Relaxed point defects in PbMg31Zn8O40 (I4/m)

Each is one defect in a periodic cell, named by the atoms that it adds and removes. Nearby atoms may have rearranged, and its site needn't be the most stable one. Unless it was free, the lattice is the bulk crystal's, which may come from another functional.

Pb in place of one O atom (Mg31O39Pb2Zn8, charge -2), relaxed in r2SCAN:
80
Lattice="-9.5186 0 0 0 -9.5186 0 -4.7593 -4.7593 8.4984" pbc="T T T"
Mg -0.911 -6.647 0.005
Mg -4.764 -4.767 0.046
Mg -8.593 -2.898 0.001
Mg -2.881 -0.923 0.008
Mg -2.145 -8.361 1.999
Mg -8.361 -7.409 1.996
Mg -1.143 -2.14 2.013
Mg -7.406 -1.134 2.015
O -3.007 -10.479 2.087
Mg -4.766 -9.522 2.132
O -6.529 -8.562 2.089
O -3.877 -7.589 2.141
Zn -5.704 -6.682 2.141
O -10.487 -6.525 2.087
O -7.596 -5.664 2.149
Zn -2.839 -5.698 2.149
Mg -9.521 -4.769 2.131
O -4.765 -4.76 2.081
Zn -6.693 -3.818 2.14
O -8.569 -2.996 2.089
Zn -3.824 -2.831 2.149
O -1.93 -3.872 2.151
O -5.668 -1.925 2.159
Pb -9.56 -9.509 2.428
Mg -4.764 -4.756 4.068
Mg -2.785 -10.422 4.221
Mg -6.69 -8.597 4.235
Mg -10.432 -6.731 4.226
O -5.735 -6.685 4.241
O -2.842 -5.733 4.241
O -6.703 -3.782 4.23
Mg -8.609 -2.823 4.227
O -3.781 -2.824 4.232
Mg -5.662 -11.439 4.289
O -4.766 -9.516 4.252
Mg -3.862 -7.591 4.291
Mg -7.599 -5.67 4.291
O -9.518 -4.776 4.253
Mg -11.443 -3.865 4.289
O -10.546 -11.572 4.402
O -7.496 -10.547 4.423
O -11.575 -8.469 4.405
O -8.472 -7.503 4.431
Mg -9.39 -9.528 4.754
O -4.777 -4.726 5.919
O -8.588 -12.428 6.347
Mg -3.782 -12.393 6.325
O -12.419 -10.45 6.342
Mg -5.738 -6.645 6.342
Mg -12.392 -5.74 6.336
Mg -6.643 -3.787 6.33
Zn -10.535 -11.483 6.401
O -5.623 -11.467 6.409
Zn -7.531 -10.557 6.434
Mg -4.754 -9.518 6.356
O -6.613 -8.595 6.354
Zn -11.472 -8.512 6.396
O -3.895 -7.562 6.416
Zn -8.502 -7.544 6.431
O -10.447 -6.621 6.351
O -7.567 -5.63 6.414
Mg -9.52 -4.766 6.356
O -11.47 -3.901 6.41
O -9.527 -9.523 6.589
O -6.905 -13.146 8.444
Mg -8.661 -12.327 8.425
O -13.147 -12.131 8.444
Mg -12.32 -10.385 8.422
Mg -6.719 -8.673 8.435
Mg -10.374 -6.726 8.437
Pb -4.74 -4.8 8.368
Mg -11.387 -13.363 8.495
O -10.458 -11.413 8.484
O -7.634 -10.462 8.491
O -4.756 -9.527 8.474
O -11.409 -8.59 8.489
O -8.587 -7.64 8.495
O -5.908 -6.931 8.464
O -12.105 -5.902 8.468
O -9.515 -4.762 8.474

Pb in place of one O atom (Mg31O39Pb2Zn8, charge +3, atomic moments summing to 0.7 μB), loosely relaxed in r2SCAN:
80
Lattice="-9.5186 0 0 0 -9.5186 0 -4.7593 -4.7593 8.4984" pbc="T T T"
Mg -0.881 -6.637 0.022
O -2.887 -5.733 0.003
Mg -4.808 -4.755 0.003
O -6.694 -3.803 0.01
Pb -9.528 -9.538 0.147
Mg -1.167 -2.205 1.948
Mg -2.205 -8.381 1.966
Mg -7.425 -10.621 2.068
O -2.833 -10.425 2.053
Mg -4.777 -9.55 2.054
O -6.778 -8.653 2.054
O -3.957 -7.615 2.08
Mg -8.414 -7.409 2.069
O -10.395 -6.789 2.092
Zn -5.729 -6.586 2.06
Zn -2.922 -5.708 2.122
O -7.636 -5.631 2.115
Mg -9.532 -4.769 2.089
O -4.779 -4.749 2.095
O -1.94 -3.946 2.065
Zn -6.675 -3.812 2.107
Zn -3.858 -2.89 2.116
O -8.678 -2.757 2.077
O -5.657 -1.906 2.095
Pb -9.816 -9.623 3.402
Mg -6.442 -8.487 4.04
O -10.621 -11.573 4.118
O -11.593 -8.495 4.116
Mg -5.67 -11.472 4.229
O -7.46 -10.542 4.209
Mg -2.969 -10.51 4.212
O -4.755 -9.526 4.176
Mg -3.848 -7.568 4.229
O -8.428 -7.506 4.249
Mg -10.473 -6.644 4.207
O -5.701 -6.638 4.225
O -2.87 -5.733 4.227
Mg -7.594 -5.644 4.232
O -9.532 -4.762 4.2
Mg -4.769 -4.763 4.194
Mg -11.481 -3.885 4.22
O -6.671 -3.8 4.241
Mg -8.586 -2.876 4.202
O -3.829 -2.887 4.228
Mg -8.326 -9.178 5.303
O -8.62 -12.395 6.293
Mg -3.757 -12.381 6.341
Zn -10.526 -11.382 6.3
O -12.429 -10.466 6.285
Mg -4.761 -9.532 6.322
Zn -11.454 -8.574 6.299
O -6.711 -8.65 6.259
O -3.863 -7.621 6.338
Mg -5.745 -6.707 6.325
O -10.503 -6.614 6.298
Mg -12.387 -5.75 6.337
O -4.764 -4.793 6.291
Mg -9.588 -4.683 6.316
Mg -6.631 -3.856 6.324
O -11.462 -3.837 6.343
O -5.608 -11.506 6.373
O -7.581 -5.622 6.364
O -9.67 -9.525 6.525
Zn -8.656 -7.223 6.533
Zn -7.414 -10.885 6.602
Mg -11.399 -13.311 8.442
O -6.874 -13.194 8.423
Mg -12.336 -10.402 8.41
Mg -6.748 -8.666 8.393
Mg -13.331 -7.693 8.439
O -5.866 -6.861 8.404
Mg -8.714 -12.354 8.45
O -13.217 -12.205 8.469
O -10.502 -11.417 8.483
O -4.786 -9.532 8.459
O -8.599 -7.612 8.478
Mg -10.47 -6.719 8.468
O -12.236 -5.827 8.452
Mg -7.681 -5.675 8.481
O -9.547 -4.766 8.452

Pb in place of one O atom (Mg31O39Pb2Zn8, charge +1, atomic moments summing to 0.7 μB), loosely relaxed in r2SCAN:
80
Lattice="-9.5186 0 0 0 -9.5186 0 -4.7593 -4.7593 8.4984" pbc="T T T"
Mg -4.767 -4.763 0.053
Mg -8.42 -7.331 2.045
Mg -10.628 -2.197 2.036
Mg -7.38 -1.219 2.04
O -2.887 -10.438 2.09
Mg -4.768 -9.522 2.116
O -6.647 -8.604 2.089
Mg -2.161 -8.304 2.052
O -3.912 -7.602 2.135
Zn -5.717 -6.676 2.145
O -10.496 -6.539 2.09
Zn -2.876 -5.674 2.146
O -7.598 -5.649 2.138
Mg -9.527 -4.763 2.118
O -4.766 -4.763 2.133
Zn -6.658 -3.852 2.145
O -1.937 -3.875 2.137
O -8.558 -2.988 2.088
Zn -3.818 -2.847 2.146
O -5.627 -1.922 2.134
Pb -9.512 -9.525 2.334
Mg -2.839 -10.436 4.21
O -4.768 -9.524 4.233
Mg -6.696 -8.609 4.209
Mg -10.446 -6.681 4.218
O -9.527 -4.761 4.246
Mg -4.766 -4.763 4.189
Mg -8.608 -2.844 4.218
O -10.516 -11.455 4.301
Mg -5.678 -11.438 4.277
O -7.593 -10.517 4.298
O -11.47 -8.526 4.302
O -8.532 -7.582 4.305
Mg -3.858 -7.607 4.279
O -5.741 -6.666 4.267
Mg -7.61 -5.678 4.284
O -2.871 -5.731 4.271
Mg -11.443 -3.846 4.283
O -6.662 -3.793 4.274
O -3.794 -2.861 4.268
Mg -9.529 -9.522 4.73
O -4.764 -4.769 6.212
O -8.615 -12.402 6.333
Mg -3.743 -12.292 6.313
O -12.405 -10.438 6.328
Mg -4.767 -9.523 6.346
O -6.648 -8.609 6.327
Mg -5.79 -6.754 6.312
O -10.441 -6.643 6.33
Mg -12.298 -5.788 6.314
Mg -6.757 -3.738 6.316
Zn -10.517 -11.479 6.393
O -5.658 -11.467 6.379
Zn -7.576 -10.512 6.391
Zn -11.479 -8.534 6.39
Zn -8.536 -7.569 6.393
O -3.877 -7.584 6.378
O -7.582 -5.653 6.385
Mg -9.527 -4.763 6.355
O -11.471 -3.873 6.385
O -9.528 -9.52 6.571
Pb -4.766 -4.762 8.287
O -6.862 -13.195 8.421
Mg -8.658 -12.323 8.431
O -13.202 -12.187 8.42
Mg -12.324 -10.396 8.426
Mg -6.729 -8.649 8.424
O -5.847 -6.86 8.414
Mg -10.394 -6.723 8.428
O -12.191 -5.854 8.417
Mg -11.371 -13.336 8.492
O -10.48 -11.417 8.494
Mg -5.723 -11.354 8.48
O -7.641 -10.47 8.486
O -4.767 -9.524 8.465
O -11.412 -8.574 8.486
Mg -13.331 -7.692 8.477
O -8.572 -7.627 8.494
Mg -7.683 -5.708 8.491
O -9.528 -4.764 8.479

Pb in place of one O atom (Mg31O39Pb2Zn8, charge -1, atomic moments summing to 0.8 μB), loosely relaxed in r2SCAN:
80
Lattice="-9.5186 0 0 0 -9.5186 0 -4.7593 -4.7593 8.4984" pbc="T T T"
Mg -6.613 -8.59 0
Mg -0.93 -6.624 0.004
Mg -4.76 -4.763 0.048
Mg -8.583 -2.909 0.001
Mg -2.9 -0.937 0.005
Mg -2.136 -8.357 2.022
Mg -8.344 -7.395 2.017
Mg -1.153 -2.132 2.026
Mg -7.394 -1.157 2.022
O -3 -10.489 2.095
Mg -4.762 -9.522 2.13
O -6.524 -8.553 2.093
O -3.865 -7.592 2.147
O -10.493 -6.524 2.094
Mg -9.519 -4.765 2.13
O -4.759 -4.76 2.116
O -8.556 -2.995 2.094
Zn -5.685 -6.674 2.153
O -7.59 -5.659 2.15
Zn -2.844 -5.684 2.155
O -1.926 -3.861 2.151
Zn -6.677 -3.83 2.153
Zn -3.831 -2.843 2.155
O -5.663 -1.93 2.153
Pb -9.548 -9.505 2.372
Mg -4.76 -4.761 4.145
Mg -2.816 -10.431 4.22
Mg -6.693 -8.606 4.222
Mg -10.431 -6.709 4.219
Mg -8.607 -2.832 4.223
Mg -5.673 -11.439 4.291
O -4.764 -9.522 4.255
Mg -3.85 -7.602 4.293
O -5.729 -6.676 4.262
Mg -7.602 -5.677 4.292
O -2.849 -5.73 4.262
O -9.519 -4.767 4.255
Mg -11.437 -3.852 4.292
O -6.677 -3.792 4.26
O -3.791 -2.847 4.261
O -10.536 -11.52 4.378
O -7.535 -10.541 4.381
O -11.522 -8.497 4.376
O -8.494 -7.533 4.383
Mg -9.482 -9.543 4.73
O -4.765 -4.755 6.058
O -8.598 -12.418 6.342
Mg -3.756 -12.339 6.327
O -12.412 -10.442 6.34
O -6.624 -8.603 6.343
Mg -5.764 -6.705 6.33
O -10.439 -6.63 6.341
Mg -12.334 -5.768 6.327
Mg -6.7 -3.762 6.329
Zn -10.521 -11.484 6.405
O -5.635 -11.468 6.403
Zn -7.548 -10.529 6.414
Mg -4.758 -9.522 6.361
Zn -11.474 -8.522 6.399
Zn -8.517 -7.562 6.407
O -3.884 -7.574 6.404
O -7.572 -5.641 6.404
Mg -9.518 -4.766 6.361
O -11.466 -3.889 6.403
O -9.524 -9.521 6.574
Pb -4.751 -4.774 8.318
O -6.893 -13.162 8.433
Mg -8.655 -12.322 8.431
O -13.155 -12.144 8.432
Mg -12.316 -10.385 8.43
Mg -6.72 -8.661 8.435
O -5.882 -6.904 8.436
Mg -10.379 -6.726 8.434
O -12.133 -5.887 8.436
O -10.456 -11.408 8.488
O -7.635 -10.46 8.489
O -4.758 -9.524 8.477
O -11.404 -8.585 8.49
O -8.581 -7.639 8.491
O -9.517 -4.764 8.477

Pb in place of one Mg atom (Mg30O40Pb2Zn8, charge +2), loosely relaxed in r2SCAN:
80
Lattice="-9.5186 0 0 0 -9.5186 0 -4.7593 -4.7593 8.4984" pbc="T T T"
Mg -6.57 -8.631 -0.001
O -2.044 -8.486 0
O -8.522 -7.572 0.002
Mg -3.814 -7.603 -0.001
Mg -1.045 -6.611 0
O -2.862 -5.688 -0.001
Mg -4.684 -4.746 -0.001
O -0.098 -4.702 0
Mg -1.967 -3.813 0.001
O -6.608 -3.731 0
Mg -8.573 -2.852 0
O -3.812 -2.862 0.001
O -1.029 -2.004 0
Mg -5.64 -1.909 0
Mg -2.923 -0.966 0
O -4.75 -0.015 -0.001
O -2.826 -10.432 2.105
Mg -4.754 -9.52 2.132
O -6.699 -8.588 2.104
O -3.802 -7.65 2.144
O -10.421 -6.686 2.102
Zn -2.85 -5.723 2.149
O -4.797 -4.773 2.103
O -1.893 -3.812 2.142
O -8.595 -2.843 2.105
Zn -3.8 -2.842 2.144
O -5.7 -1.861 2.146
Mg -7.586 -10.503 2.172
Mg -1.93 -8.533 2.165
Mg -8.56 -7.634 2.236
Zn -5.665 -6.71 2.206
Mg -9.564 -4.738 2.185
Zn -6.639 -3.732 2.225
Mg -10.511 -1.936 2.177
O -9.523 -9.537 2.302
O -7.673 -5.709 2.261
O -10.483 -11.442 4.229
O -7.608 -10.486 4.247
Mg -2.858 -10.459 4.192
O -4.772 -9.511 4.232
O -11.429 -8.548 4.223
Mg -3.813 -7.617 4.25
Mg -10.459 -6.655 4.244
Mg -4.764 -4.772 4.178
Mg -11.435 -3.823 4.248
Mg -8.572 -2.858 4.248
O -3.805 -2.859 4.234
Mg -5.699 -11.414 4.255
Mg -9.523 -9.531 4.319
Mg -6.678 -8.581 4.251
O -8.565 -7.616 4.266
O -5.723 -6.683 4.266
Mg -7.617 -5.7 4.305
O -2.85 -5.727 4.251
O -9.53 -4.753 4.265
O -6.67 -3.788 4.274
O -12.432 -10.472 6.235
O -4.76 -4.779 6.195
Mg -3.801 -12.395 6.265
Zn -10.425 -11.473 6.288
Zn -7.611 -10.48 6.35
Mg -4.805 -9.499 6.312
Zn -11.405 -8.498 6.273
Mg -5.751 -6.694 6.32
Mg -12.345 -5.744 6.325
Mg -6.688 -3.774 6.333
O -8.56 -12.41 6.354
O -5.66 -11.445 6.397
O -9.558 -9.534 6.394
O -6.651 -8.571 6.357
Zn -8.557 -7.604 6.356
O -3.837 -7.603 6.393
O -10.461 -6.624 6.352
O -7.585 -5.672 6.392
Mg -9.514 -4.762 6.365
O -11.457 -3.83 6.393
O -10.358 -11.477 8.496
Pb -12.315 -10.428 8.497
O -12.23 -5.815 8.497
Pb -4.784 -4.787 8.495

Pb in place of one Zn atom (Mg31O40Pb2Zn7, charge +2), loosely relaxed in r2SCAN:
80
Lattice="-9.5186 0 0 0 -9.5186 0 -4.7593 -4.7593 8.4984" pbc="T T T"
O -4.763 -9.507 0.001
O -2.08 -8.45 0.007
O -8.408 -7.424 0.016
O -2.882 -5.692 0.014
O -0.004 -4.76 0
O -6.643 -3.849 0.02
O -3.828 -2.86 0.007
O -1.072 -2.084 0.002
O -7.424 -1.082 0.003
O -2.824 -10.425 2.112
Mg -4.727 -9.595 2.122
O -6.694 -8.617 2.113
O -10.436 -6.689 2.111
Pb -5.73 -6.665 2.137
Zn -2.744 -5.694 2.138
Mg -9.539 -4.736 2.12
O -4.75 -4.747 2.12
O -1.882 -3.81 2.145
Zn -6.704 -3.681 2.136
O -8.612 -2.838 2.11
Zn -3.752 -2.803 2.133
Mg -10.499 -1.92 2.149
O -5.693 -1.875 2.148
Mg -7.618 -10.523 2.154
Mg -1.9 -8.558 2.151
O -3.82 -7.67 2.15
Mg -8.621 -7.628 2.158
O -7.666 -5.705 2.161
O -9.512 -9.521 2.348
O -10.488 -11.44 4.23
O -7.597 -10.497 4.238
Mg -2.846 -10.46 4.247
O -4.765 -9.51 4.243
O -11.434 -8.551 4.236
O -8.535 -7.598 4.237
O -2.853 -5.737 4.231
O -9.525 -4.761 4.242
Mg -4.721 -4.687 4.209
Mg -11.417 -3.818 4.249
O -6.676 -3.804 4.231
Mg -8.586 -2.849 4.246
O -3.787 -2.835 4.24
Mg -5.696 -11.423 4.257
Mg -9.526 -9.526 4.32
Mg -6.698 -8.642 4.312
Mg -3.768 -7.646 4.313
Mg -10.457 -6.67 4.253
O -5.731 -6.686 4.275
Mg -7.669 -5.671 4.313
O -4.76 -4.772 6.148
O -8.585 -12.402 6.339
Mg -3.773 -12.348 6.34
Zn -10.49 -11.435 6.288
O -12.395 -10.456 6.34
Zn -8.553 -7.597 6.35
O -10.457 -6.644 6.345
Mg -12.356 -5.752 6.332
Mg -6.676 -3.777 6.331
O -5.671 -11.451 6.382
Zn -7.603 -10.494 6.353
O -9.521 -9.53 6.372
Mg -4.769 -9.521 6.37
O -6.642 -8.58 6.359
Zn -11.421 -8.548 6.353
O -3.847 -7.595 6.385
Mg -5.745 -6.687 6.385
O -7.59 -5.67 6.384
Mg -9.526 -4.764 6.369
O -11.449 -3.847 6.369
Mg -11.399 -13.392 8.426
Mg -8.576 -12.355 8.412
Mg -12.392 -10.386 8.414
Mg -9.488 -9.464 8.43
O -10.434 -11.413 8.471
Mg -5.722 -11.372 8.487
Mg -6.702 -8.61 8.49
Mg -13.324 -7.66 8.489
Mg -10.42 -6.707 8.485
Mg -7.662 -5.718 8.488
Pb -4.759 -4.758 8.483

One O vacancy (Mg62O79Pb2Zn16, charge +2), relaxed in r2SCAN:
159
Lattice="4.7593 -4.7593 -8.4984 -4.7593 4.7593 -8.4984 9.5186 9.5186 0" pbc="T T T"
Pb 0 0.001 -16.634
O 2.766 0.876 -14.906
Mg 1.072 2.083 -14.865
Zn 3.836 2.864 -14.856
O 1.89 3.861 -14.862
O 4.76 4.759 -14.879
O 7.629 5.658 -14.862
Zn 5.683 6.655 -14.856
Mg 8.447 7.436 -14.865
O 6.752 8.643 -14.906
O 1.859 -0.948 -12.828
Mg 2.843 0.929 -12.771
O 0.936 1.852 -12.831
Mg -0.938 2.844 -12.754
O 3.77 2.826 -12.761
O 0 4.735 -12.751
Mg 4.76 4.759 -12.823
O 9.519 4.784 -12.751
O 5.749 6.693 -12.761
Mg 10.457 6.674 -12.754
O 8.582 7.667 -12.832
Mg 6.676 8.59 -12.771
O 7.66 10.466 -12.828
Mg 5.698 1.901 -12.741
Mg 1.918 3.842 -12.741
O 6.678 3.786 -12.744
O 2.841 5.733 -12.744
Mg 7.601 5.677 -12.741
Mg 3.821 7.618 -12.741
Mg 0 0 -12.564
O 4.76 4.759 -10.855
O 2.861 0.923 -10.664
Mg 3.777 2.829 -10.658
Mg 6.682 3.774 -10.653
Mg 2.837 5.744 -10.652
Mg 5.742 6.69 -10.659
O 6.658 8.596 -10.664
O 3.83 -1.92 -10.609
Zn 1.919 -0.969 -10.627
O 0 0 -10.583
Mg 4.758 0.004 -10.624
Zn 7.604 0.97 -10.638
Zn 0.983 1.919 -10.619
O 5.662 1.925 -10.615
O -0.941 2.86 -10.645
O 8.583 2.893 -10.645
Mg -2.839 3.777 -10.603
O 1.921 3.826 -10.628
Mg 0.003 4.754 -10.625
Mg 9.516 4.765 -10.625
O 7.599 5.693 -10.628
Mg 12.358 5.742 -10.603
O 0.936 6.626 -10.645
O 10.46 6.659 -10.645
O 3.857 7.594 -10.615
Zn 8.536 7.6 -10.619
Zn 1.915 8.548 -10.638
Mg 4.761 9.515 -10.624
Zn 7.6 10.488 -10.628
O 5.689 11.439 -10.609
O 5.793 -2.741 -8.504
Mg 3.792 -1.833 -8.504
O 1.896 -0.945 -8.476
Mg 6.707 -0.901 -8.52
Mg 0 0 -8.48
O 4.761 -0.014 -8.492
Mg 2.81 0.901 -8.495
O 7.631 0.933 -8.502
O 0.932 1.88 -8.491
Mg 5.72 1.856 -8.499
O 10.466 1.904 -8.485
O 3.68 2.66 -8.498
Mg -0.898 2.805 -8.513
Mg 8.614 2.815 -8.505
O -2.741 3.711 -8.504
O 6.859 3.696 -8.497
Mg 1.857 3.792 -8.493
Mg 11.351 3.801 -8.509
O -0.014 4.735 -8.491
Pb 4.759 4.759 -8.496
O 9.533 4.783 -8.491
Mg -1.832 5.718 -8.509
Mg 7.662 5.727 -8.493
O 2.66 5.823 -8.497
O 12.259 5.808 -8.505
Mg 0.905 6.703 -8.506
Mg 10.416 6.713 -8.513
O 5.839 6.858 -8.499
O -0.946 7.615 -8.485
O 8.587 7.639 -8.491
Mg 3.799 7.663 -8.499
O 1.888 8.586 -8.503
Mg 6.709 8.617 -8.495
O 4.758 9.532 -8.492
Mg 2.812 10.42 -8.52
O 7.623 10.464 -8.476
Mg 5.726 11.352 -8.504
O 3.726 12.26 -8.504
O 3.863 -1.983 -6.396
Mg 4.757 0.031 -6.371
Zn 7.602 0.988 -6.361
O 5.669 1.936 -6.38
Mg -2.672 3.679 -6.364
O 1.93 3.831 -6.366
Mg 0.033 4.751 -6.371
Mg 9.485 4.767 -6.371
O 7.588 5.688 -6.366
Mg 12.191 5.84 -6.364
O 3.85 7.583 -6.379
Zn 1.917 8.531 -6.361
Mg 4.761 9.488 -6.371
O 5.655 11.502 -6.396
Zn 1.884 -0.926 -6.341
O 0 0 -6.348
O 2.879 0.922 -6.33
Zn 0.988 1.909 -6.343
Mg 3.779 2.838 -6.332
O -0.895 2.852 -6.346
O 8.589 2.896 -6.348
Mg 6.678 3.784 -6.333
Mg 2.841 5.735 -6.333
O 0.929 6.622 -6.348
Mg 5.74 6.681 -6.332
O 10.414 6.667 -6.346
Zn 8.531 7.609 -6.343
O 6.64 8.597 -6.33
Zn 7.635 10.445 -6.341
O 4.759 4.759 -6.138
Mg 0 0 -4.262
O -0.014 4.741 -4.254
O 9.533 4.777 -4.254
O 1.89 -0.971 -4.199
Mg 2.854 0.932 -4.218
O 0.955 1.874 -4.181
Mg 5.7 1.911 -4.245
Mg -0.913 2.837 -4.218
O 3.784 2.828 -4.244
Mg 1.911 3.811 -4.229
O 6.685 3.796 -4.242
Mg 4.759 4.759 -4.167
O 2.834 5.723 -4.242
Mg 7.608 5.708 -4.229
O 5.734 6.691 -4.244
Mg 10.432 6.681 -4.218
Mg 3.819 7.607 -4.245
O 8.564 7.644 -4.181
Mg 6.665 8.587 -4.218
O 7.628 10.489 -4.2
O 2.837 0.899 -2.099
Mg 0.984 1.911 -2.098
Zn 3.801 2.845 -2.148
O 1.867 3.805 -2.129
O 4.759 4.759 -2.112
O 7.652 5.714 -2.129
Zn 5.718 6.674 -2.148
Mg 8.535 7.607 -2.098
O 6.683 8.62 -2.099
O 0.001 0 -1.961
Mg 4.76 4.76 -0.004

One Pb vacancy (Mg62O80PbZn16, charge -2), relaxed in r2SCAN:
159
Lattice="4.7593 -4.7593 -8.4984 -4.7593 4.7593 -8.4984 9.5186 9.5186 0" pbc="T T T"
O 2.83 0.914 -14.878
Mg 0.924 1.822 -14.949
Zn 3.759 2.826 -14.87
O 1.871 3.815 -14.855
O 4.759 4.759 -14.877
O 7.646 5.703 -14.855
Zn 5.759 6.693 -14.87
Mg 8.593 7.696 -14.948
O 6.687 8.605 -14.878
O -0.001 0 -14.724
O 1.912 -0.966 -12.762
Mg 2.83 0.924 -12.765
O 0.961 1.914 -12.761
Mg 1.888 3.798 -12.765
Mg 4.759 4.759 -12.827
Mg 7.629 5.721 -12.765
O 8.556 7.604 -12.761
Mg 6.687 8.594 -12.765
O 7.605 10.484 -12.763
Mg -0.001 0 -12.73
Mg 5.688 1.9 -12.749
Mg -0.957 2.842 -12.749
O 3.786 2.837 -12.744
O 6.682 3.79 -12.746
O 2.835 5.728 -12.746
O 5.731 6.681 -12.744
Mg 10.474 6.676 -12.749
Mg 3.829 7.619 -12.749
O 4.759 4.759 -10.852
O 2.883 0.936 -10.652
Mg 3.764 2.822 -10.658
Mg 6.694 3.778 -10.657
Mg 2.823 5.741 -10.657
Mg 5.753 6.696 -10.658
O 6.634 8.582 -10.652
O 3.843 -1.925 -10.62
Zn 1.923 -0.991 -10.639
O -0.001 0 -10.63
Mg 4.752 -0.029 -10.616
Zn 7.607 0.959 -10.633
Zn 0.945 1.898 -10.649
O 5.669 1.932 -10.613
O -0.949 2.886 -10.643
O 8.582 2.885 -10.649
O 1.926 3.846 -10.615
Mg -0.029 4.752 -10.616
Mg 9.547 4.766 -10.616
O 7.591 5.673 -10.615
O 0.935 6.633 -10.649
O 10.466 6.632 -10.643
O 3.848 7.586 -10.613
Zn 8.572 7.62 -10.649
Zn 1.911 8.559 -10.633
Mg 4.766 9.547 -10.616
Zn 7.594 10.509 -10.64
O 5.674 11.443 -10.62
Mg -2.936 3.823 -10.549
Mg 12.454 5.695 -10.549
O 5.793 -2.735 -8.499
Mg 3.855 -1.999 -8.498
Mg 6.68 -0.957 -8.498
O 1.891 -0.937 -8.498
Mg -0.001 0 -8.498
O 4.763 -0.015 -8.498
Mg 2.822 0.874 -8.498
O 7.627 0.923 -8.498
Mg 5.724 1.833 -8.498
O 0.919 1.888 -8.498
O 10.457 1.892 -8.499
O 3.678 2.662 -8.498
Mg -0.959 2.828 -8.498
Mg 8.645 2.832 -8.498
O -2.738 3.722 -8.498
O 6.856 3.683 -8.498
Mg 1.827 3.783 -8.498
Mg 11.525 3.866 -8.498
O -0.019 4.753 -8.498
Pb 4.759 4.759 -8.498
O 9.536 4.766 -8.498
Mg -2.008 5.653 -8.498
Mg 7.69 5.736 -8.498
O 2.661 5.835 -8.498
O 12.255 5.797 -8.499
Mg 0.872 6.686 -8.498
Mg 10.476 6.69 -8.498
O 5.838 6.856 -8.499
O -0.94 7.627 -8.498
O 8.598 7.63 -8.498
Mg 3.793 7.685 -8.499
O 1.89 8.595 -8.499
Mg 6.695 8.644 -8.498
O 4.753 9.533 -8.499
Mg 2.837 10.475 -8.498
O 7.626 10.455 -8.498
Mg 5.662 11.517 -8.498
O 3.724 12.253 -8.498
O 3.843 -1.925 -6.377
Zn 1.923 -0.991 -6.357
O -0.001 0 -6.366
Mg 4.752 -0.029 -6.381
Zn 7.607 0.959 -6.364
O 5.669 1.932 -6.384
O -0.949 2.887 -6.354
Mg -2.937 3.823 -6.448
O 1.926 3.846 -6.382
Mg -0.03 4.752 -6.381
Mg 9.546 4.766 -6.381
O 7.591 5.673 -6.382
Mg 12.453 5.695 -6.448
O 10.466 6.632 -6.354
O 3.848 7.586 -6.384
Zn 1.911 8.56 -6.364
Mg 4.766 9.548 -6.381
Zn 7.594 10.509 -6.358
O 5.674 11.443 -6.377
O 2.883 0.936 -6.345
Zn 0.945 1.898 -6.348
Mg 3.764 2.822 -6.339
O 8.582 2.885 -6.348
Mg 6.694 3.778 -6.34
Mg 2.823 5.741 -6.339
O 0.935 6.633 -6.348
Mg 5.753 6.696 -6.339
Zn 8.572 7.62 -6.348
O 6.634 8.582 -6.345
O 4.758 4.759 -6.145
Mg -0.001 0 -4.267
O 3.786 2.837 -4.252
O 6.682 3.79 -4.251
O 2.835 5.729 -4.251
O 5.731 6.681 -4.252
O 1.912 -0.966 -4.234
O 4.755 -0.002 -4.249
Mg 2.83 0.924 -4.232
O 0.961 1.914 -4.236
Mg 5.688 1.9 -4.248
Mg -0.957 2.842 -4.248
Mg 1.888 3.797 -4.232
O -0.004 4.757 -4.249
Mg 4.758 4.759 -4.17
O 9.521 4.761 -4.249
Mg 7.629 5.721 -4.232
Mg 10.474 6.676 -4.248
Mg 3.829 7.619 -4.248
O 8.556 7.604 -4.236
Mg 6.687 8.594 -4.232
O 4.761 9.521 -4.249
O 7.605 10.484 -4.235
O -0.001 0 -2.272
O 2.83 0.913 -2.119
Zn 3.759 2.826 -2.127
O 1.871 3.815 -2.141
O 4.759 4.759 -2.12
O 7.647 5.703 -2.141
Zn 5.759 6.693 -2.127
O 6.687 8.605 -2.119
Mg 0.924 1.822 -2.048
Mg 8.593 7.696 -2.048
Mg 4.759 4.759 0
